Relaxed structures from a DFT study of Hf(cyclo[CCHCHCHCH])Cl3 adsorbed on Si-terminated HfSi(210) (axes b < c < a)

They can include metastable forms and reference structures, such as a clean host or a free molecule. Learned potentials proposed many of the starting structures, and made any amorphous part.

A slab (C5Cl3H4Hf25Si24), relaxed in rev-vdW-DF2 with the first 20 atoms held:
61
Lattice="11.48 0 0 -4.7718 9.3161 0 0 0 25" pbc="T T F"
Si 0.788 1.233 6
Si 4.815 4.577 6
Si -1.598 5.891 6
Si 2.429 9.235 6
Hf 9.566 1.217 6.156
Hf 3.223 2.393 6.156
Hf 7.18 5.875 6.156
Hf 0.837 7.051 6.156
Hf 6.514 2.595 6.669
Hf 0.172 3.771 6.669
Hf 4.129 7.253 6.669
Hf -2.214 8.428 6.669
Si 4.923 0.411 6.825
Si 8.95 3.754 6.825
Si 2.537 5.069 6.825
Si 6.564 8.412 6.825
Si 2.329 3.303 8.543
Si 7.395 4.618 8.543
Si -0.057 7.961 8.543
Si 5.009 9.276 8.543
Hf 4.702 4.598 8.746
Hf 0.731 1.121 8.758
Hf -1.632 5.767 8.755
Hf 2.3 9.26 8.754
Hf 4.034 1.334 9.239
Hf 1.647 5.996 9.209
Hf 6.789 7.148 9.218
Hf 9.18 2.485 9.251
Si 4.074 7.174 9.337
Si 6.465 2.502 9.403
Si 0.078 3.777 9.405
Si -2.314 8.429 9.368
Hf 2.276 3.294 11.166
Hf 7.386 4.521 11.18
Si -2.61 6.743 11.196
Hf 4.997 9.199 11.182
Si 4.995 3.313 11.332
Hf -0.168 7.914 11.255
Si 2.588 7.957 11.312
Si -0.144 2.106 11.35
Hf 4.405 5.88 11.583
Hf 1.568 0.09 11.769
Hf 6.747 1.197 11.828
Hf -0.75 4.873 11.768
Si 1.776 5.76 11.905
Si 3.985 1.19 11.951
Si 6.642 7.182 12.019
Si 9.084 2.576 12.066
C -0.372 6.915 13.466
H -2.567 6.738 13.97
H 1.761 7.269 14.142
Cl 1.537 0.169 14.288
Cl 6.545 0.879 14.326
C -1.546 6.871 14.323
Hf -0.663 9.189 14.338
C 0.713 7.153 14.41
C -1.194 7.11 15.669
C 0.216 7.293 15.72
Cl 3.93 1.204 16.307
H -1.879 7.171 16.512
H 0.8 7.533 16.606

A slab (C5Cl3H4Hf25Si24), relaxed in rev-vdW-DF2 with the first 20 atoms held:
61
Lattice="11.48 0 0 -4.7718 9.3161 0 0 0 25" pbc="T T F"
Si 0.788 1.233 6
Si 4.815 4.577 6
Si -1.598 5.891 6
Si 2.429 9.235 6
Hf 9.566 1.217 6.156
Hf 3.223 2.393 6.156
Hf 7.18 5.875 6.156
Hf 0.837 7.051 6.156
Hf 6.514 2.595 6.669
Hf 0.172 3.771 6.669
Hf 4.129 7.253 6.669
Hf -2.214 8.428 6.669
Si 4.923 0.411 6.825
Si 8.95 3.754 6.825
Si 2.537 5.069 6.825
Si 6.564 8.412 6.825
Si 2.329 3.303 8.543
Si 7.395 4.618 8.543
Si -0.057 7.961 8.543
Si 5.009 9.276 8.543
Hf 0.742 1.104 8.73
Hf 4.689 4.631 8.745
Hf 2.319 9.239 8.734
Hf -1.667 5.776 8.771
Hf 4.017 1.347 9.198
Hf 9.192 2.479 9.225
Hf 1.64 6.007 9.228
Si 0.076 3.775 9.321
Hf 6.797 7.159 9.259
Si 6.479 2.502 9.359
Si 4.07 7.17 9.407
Si -2.315 8.437 9.427
Si 4.955 3.363 11.099
Si -0.151 2.077 11.175
Hf 2.23 3.35 11.173
Hf -0.107 7.93 11.151
Hf 5.012 9.174 11.175
Si 2.592 7.945 11.344
Hf 7.369 4.502 11.394
Si -2.53 6.759 11.385
Hf -0.801 4.743 11.6
Hf 6.845 1.216 11.682
Hf 4.347 5.849 11.781
Si 4.206 1.164 11.896
Hf 1.67 0.203 11.959
Si 9.157 2.507 12.027
Si 1.562 5.847 12.02
Si 6.663 7.234 12.035
H 1.746 3.2 13.415
C 3.234 1.466 13.604
C 1.928 2.111 13.554
Hf 5.278 3.112 13.628
C 0.949 1.25 14.133
C 2.975 0.158 14.18
Cl 7.309 4.428 14.172
Cl 6.607 1.113 14.294
H -0.093 1.499 14.318
Cl 4.087 5.186 14.325
H -1.037 8.706 14.324
C 1.606 0.038 14.499
H -3.636 8.495 14.974

A slab (C5Cl3H4Hf25Si24), relaxed in rev-vdW-DF2 with the first 20 atoms held:
61
Lattice="11.48 0 0 -4.7718 9.3161 0 0 0 25" pbc="T T F"
Si 0.788 1.233 6
Si 4.815 4.577 6
Si -1.598 5.891 6
Si 2.429 9.235 6
Hf 9.566 1.217 6.156
Hf 3.223 2.393 6.156
Hf 7.18 5.875 6.156
Hf 0.837 7.051 6.156
Hf 6.514 2.595 6.669
Hf 0.172 3.771 6.669
Hf 4.129 7.253 6.669
Hf -2.214 8.428 6.669
Si 4.923 0.411 6.825
Si 8.95 3.754 6.825
Si 2.537 5.069 6.825
Si 6.564 8.412 6.825
Si 2.329 3.303 8.543
Si 7.395 4.618 8.543
Si -0.057 7.961 8.543
Si 5.009 9.276 8.543
Hf -1.639 5.763 8.723
Hf 0.731 1.119 8.755
Hf 4.704 4.588 8.755
Hf 2.299 9.268 8.777
Hf 4.035 1.351 9.242
Hf 9.183 2.492 9.245
Hf 1.629 6.006 9.22
Hf 6.79 7.145 9.219
Si -2.306 8.435 9.315
Si 6.461 2.517 9.415
Si 0.077 3.773 9.412
Si 4.079 7.162 9.385
Si -2.576 6.751 11.134
Hf 2.291 3.251 11.154
Hf 7.393 4.524 11.189
Hf -0.159 7.989 11.199
Si 2.577 7.986 11.213
Hf 4.997 9.204 11.189
Si -0.133 2.098 11.356
Si 4.984 3.317 11.389
Hf 1.588 0.103 11.584
Hf 6.771 1.193 11.809
Hf 4.44 5.927 11.763
Hf -0.783 4.836 11.896
Si 1.78 5.757 11.902
Si 3.969 1.183 12.042
Si 9.07 2.545 12.029
Si 6.747 7.242 12.02
H -0.811 7.799 13.383
C -0.65 6.697 13.473
C 0.652 6.036 13.572
Hf 2.359 7.55 13.925
C -1.643 5.838 14.037
C 0.376 4.732 14.148
H -2.687 6.093 14.203
Cl 6.839 0.694 14.332
H 1.131 3.969 14.336
Cl 4.38 6.216 14.344
C -0.998 4.63 14.433
H -1.487 3.781 14.906
Cl 1.794 7.326 16.23

A slab (C5Cl3H4Hf25Si24), relaxed in rev-vdW-DF2 with the first 20 atoms held:
61
Lattice="11.48 0 0 -4.7718 9.3161 0 0 0 25" pbc="T T F"
Si 0.788 1.233 6
Si 4.815 4.577 6
Si -1.598 5.891 6
Si 2.429 9.235 6
Hf 9.566 1.217 6.156
Hf 3.223 2.393 6.156
Hf 7.18 5.875 6.156
Hf 0.837 7.051 6.156
Hf 6.514 2.595 6.669
Hf 0.172 3.771 6.669
Hf 4.129 7.253 6.669
Hf -2.214 8.428 6.669
Si 4.923 0.411 6.825
Si 8.95 3.754 6.825
Si 2.537 5.069 6.825
Si 6.564 8.412 6.825
Si 2.329 3.303 8.543
Si 7.395 4.618 8.543
Si -0.057 7.961 8.543
Si 5.009 9.276 8.543
Hf 2.308 9.277 8.735
Hf 0.737 1.107 8.763
Hf 4.695 4.588 8.759
Hf -1.647 5.785 8.752
Hf 4.037 1.343 9.246
Hf 9.18 2.475 9.189
Hf 1.636 5.992 9.209
Hf 6.796 7.146 9.238
Si 0.075 3.761 9.329
Si 4.078 7.166 9.372
Si -2.315 8.437 9.398
Si 6.481 2.51 9.468
Hf 2.272 3.345 11.174
Hf 7.379 4.592 11.159
Si 2.541 7.926 11.171
Hf -0.141 8.014 11.17
Si -0.132 2.111 11.332
Si -2.489 6.768 11.329
Hf 4.933 9.21 11.255
Si 5 3.327 11.401
Hf -0.756 4.799 11.579
Hf 1.557 0.107 11.83
Si 9.089 2.736 11.84
Hf 4.362 5.911 11.774
Si 6.687 7.177 11.937
Si 4.006 1.229 12.038
Si 1.611 5.862 12.015
Hf 6.903 1.174 12.067
C 8.591 0.195 13.62
H 2.292 7.841 13.859
C 2.525 8.898 13.941
C 8.426 1.568 14.081
Hf 5.624 8.249 14.14
H 9.24 2.279 14.211
Cl 1.147 0.108 14.378
Cl 4.456 6.04 14.359
C 6.421 0.541 14.483
C 7.106 1.786 14.54
H 5.405 0.358 14.824
H 6.703 2.726 14.917
Cl 5.372 8.535 16.489

A slab (C5Cl3H4Hf25Si24), relaxed in rev-vdW-DF2 with the first 20 atoms held:
61
Lattice="11.48 0 0 -4.7718 9.3161 0 0 0 25" pbc="T T F"
Si 0.788 1.233 6
Si 4.815 4.577 6
Si -1.598 5.891 6
Si 2.429 9.235 6
Hf 9.566 1.217 6.156
Hf 3.223 2.393 6.156
Hf 7.18 5.875 6.156
Hf 0.837 7.051 6.156
Hf 6.514 2.595 6.669
Hf 0.172 3.771 6.669
Hf 4.129 7.253 6.669
Hf -2.214 8.428 6.669
Si 4.923 0.411 6.825
Si 8.95 3.754 6.825
Si 2.537 5.069 6.825
Si 6.564 8.412 6.825
Si 2.329 3.303 8.543
Si 7.395 4.618 8.543
Si -0.057 7.961 8.543
Si 5.009 9.276 8.543
Hf 4.693 4.593 8.738
Hf -1.647 5.764 8.744
Hf 2.302 9.282 8.748
Hf 0.735 1.117 8.755
Hf 4.033 1.358 9.228
Hf 9.166 2.479 9.248
Hf 1.635 5.99 9.193
Hf 6.813 7.146 9.25
Si -2.299 8.434 9.342
Si 6.458 2.523 9.411
Si 0.052 3.76 9.385
Si 4.1 7.146 9.356
Hf 2.229 3.324 11.147
Si 2.661 7.938 11.111
Hf 7.392 4.542 11.198
Hf 5.021 9.184 11.169
Si 4.966 3.347 11.347
Si -2.504 6.761 11.297
Hf -0.08 8.075 11.297
Si -0.166 2.093 11.354
Hf 1.579 0.104 11.596
Hf 6.662 1.135 11.734
Hf -0.827 4.745 11.814
Hf 4.356 5.917 11.813
Si 1.624 5.822 11.856
Si 3.876 1.321 11.996
Si 8.989 2.493 12.05
Si 6.707 7.205 12.044
C 0.959 8.713 13.41
H 3.187 8.896 13.787
H -1.121 8.315 14.19
C 2.179 8.787 14.191
Cl -0.821 5.21 14.306
Cl 4.037 6.143 14.339
Hf 1.449 6.474 14.414
C -0.061 8.453 14.404
C 1.9 8.606 15.576
C 0.507 8.377 15.699
Cl 1.65 5.215 16.427
H 2.63 8.611 16.383
H -0.03 8.149 16.618
